Relaxed point defects in MgZr6Sn (P-6m2)

Each is one defect in a periodic cell, named by the atoms that it adds and removes. Nearby atoms may have rearranged, and its site needn't be the most stable one. Unless it was free, the lattice is the bulk crystal's, which may come from another functional.

Os in place of one Mg atom (Mg5OsSn6Zr36), relaxed in r2SCAN:
48
Lattice="0 0 10.3344 9.4941 5.4814 0 -9.4941 5.4814 0" pbc="T T T"
Zr -1.439 2.611 0.001
Zr 1.583 2.778 0.003
Zr 4.817 2.781 0.003
Zr -0.046 5.443 0.001
Zr -6.296 5.463 0.003
Mg -3.148 5.484 0.002
Mg 3.176 5.495 0.002
Zr 6.405 5.452 0.001
Os -9.071 5.721 0.003
Zr 4.691 8.202 0.001
Zr -1.569 8.303 0.001
Zr 1.541 8.411 0.001
Zr 1.476 0.852 2.5
Zr -3.155 3.639 2.546
Zr 1.574 6.411 2.546
Zr 3.153 3.639 2.602
Sn 6.322 3.65 2.587
Sn -0.004 3.673 2.596
Zr -4.766 6.393 2.602
Zr -1.598 6.403 2.592
Zr 4.746 6.378 2.592
Zr 7.923 6.361 2.603
Sn 3.179 9.123 2.596
Zr -0.024 9.163 2.603
Zr 1.532 2.727 5.17
Zr -4.763 2.785 5.169
Zr -1.569 2.769 5.168
Zr 4.773 2.756 5.17
Zr -6.366 5.445 5.17
Zr 0.03 5.445 5.169
Zr 6.325 5.441 5.168
Mg -3.167 5.475 5.169
Mg 3.158 5.483 5.169
Mg 9.477 5.471 5.169
Zr -1.619 8.238 5.168
Zr 1.613 8.22 5.168
Zr 3.153 3.639 7.738
Sn -0.004 3.673 7.743
Zr -4.766 6.392 7.738
Zr -1.599 6.403 7.744
Zr 4.746 6.377 7.744
Zr 7.923 6.361 7.735
Sn 3.179 9.123 7.743
Zr -0.023 9.162 7.735
Zr 1.476 0.852 7.84
Zr -3.155 3.639 7.791
Sn 6.322 3.65 7.751
Zr 1.574 6.411 7.791

Os in place of one Zr atom (Mg6OsSn6Zr35), relaxed in r2SCAN:
48
Lattice="0 0 10.3344 9.4941 5.4814 0 -9.4941 5.4814 0" pbc="T T T"
Os 1.771 2.637 0.001
Zr -1.281 2.679 0.002
Zr 4.694 2.736 0.002
Zr -4.746 2.759 0.001
Zr 0.209 5.26 0.002
Zr -6.347 5.536 0.002
Mg -3.106 5.453 0.002
Mg 3.188 5.498 0.002
Zr 6.345 5.46 0.002
Zr -1.593 8.219 0.001
Zr 1.613 8.228 0.002
Mg 0.002 10.943 0.002
Zr 1.542 1.004 2.453
Zr 3.07 3.652 2.453
Zr -3.146 3.648 2.562
Sn 6.299 3.644 2.567
Sn -6.331 3.694 2.567
Sn -0.014 3.668 2.637
Zr -4.725 6.389 2.572
Zr -1.562 6.39 2.562
Zr 1.587 6.439 2.609
Zr 4.72 6.394 2.579
Zr 7.881 6.379 2.609
Zr -0.01 9.169 2.579
Mg 0.012 0.023 5.169
Zr -4.788 2.777 5.169
Zr -1.603 2.761 5.169
Zr 1.542 2.771 5.169
Zr 4.752 2.772 5.17
Zr 6.327 5.425 5.169
Zr -6.347 5.471 5.17
Mg -3.174 5.493 5.169
Zr -0.022 5.5 5.169
Mg 3.157 5.469 5.169
Zr -1.629 8.247 5.169
Zr 1.635 8.264 5.169
Sn -0.013 3.668 7.702
Zr 1.587 6.439 7.729
Zr 7.881 6.379 7.729
Zr -3.146 3.648 7.776
Sn 6.299 3.644 7.771
Sn -6.33 3.694 7.771
Zr -4.725 6.389 7.767
Zr -1.561 6.39 7.776
Zr 4.72 6.394 7.758
Zr -0.01 9.168 7.758
Zr 1.543 1.004 7.885
Zr 3.071 3.652 7.885

Os in place of one Sn atom (Mg6OsSn5Zr36), relaxed in r2SCAN:
48
Lattice="0 0 10.3344 9.4941 5.4814 0 -9.4941 5.4814 0" pbc="T T T"
Zr -4.78 2.771 0.014
Zr 4.755 2.754 0.005
Zr 6.34 5.437 0.014
Zr 1.598 8.222 0.005
Zr 1.471 2.773 0.07
Zr -0.028 5.369 0.069
Zr -1.474 1.021 2.586
Sn -6.318 3.648 2.585
Zr -3.019 3.693 2.586
Zr 3.136 3.671 2.585
Sn 6.33 3.666 2.585
Os 0.43 3.902 2.586
Zr -4.742 6.344 2.585
Zr -7.899 6.37 2.586
Zr -1.596 6.417 2.586
Zr 1.582 6.361 2.585
Zr 4.765 6.405 2.585
Zr -0.04 9.164 2.585
Zr 1.47 2.773 5.101
Zr -0.028 5.369 5.102
Zr -1.571 2.747 5.191
Zr -4.78 2.771 5.157
Zr 4.755 2.754 5.166
Zr 6.339 5.437 5.157
Zr -6.355 5.454 5.175
Mg -3.178 5.481 5.175
Mg 3.178 5.489 5.183
Zr -1.619 8.214 5.175
Zr 1.597 8.222 5.166
Mg -0.007 10.951 5.175
Zr -1.576 0.919 7.752
Zr 1.575 0.922 7.752
Zr -3.157 3.657 7.752
Sn 0.002 3.656 7.753
Zr 3.157 3.657 7.752
Sn 6.326 3.652 7.753
Zr -4.733 6.383 7.753
Zr -1.58 6.385 7.752
Zr 1.581 6.387 7.752
Zr 4.74 6.391 7.753
Sn 3.161 9.134 7.753
Zr -0.004 9.154 7.753
Zr -1.571 2.747 10.315
Zr -6.355 5.454 10.33
Mg -3.178 5.481 10.33
Mg 3.178 5.489 10.322
Zr -1.619 8.213 10.33
Mg -0.007 10.951 10.33
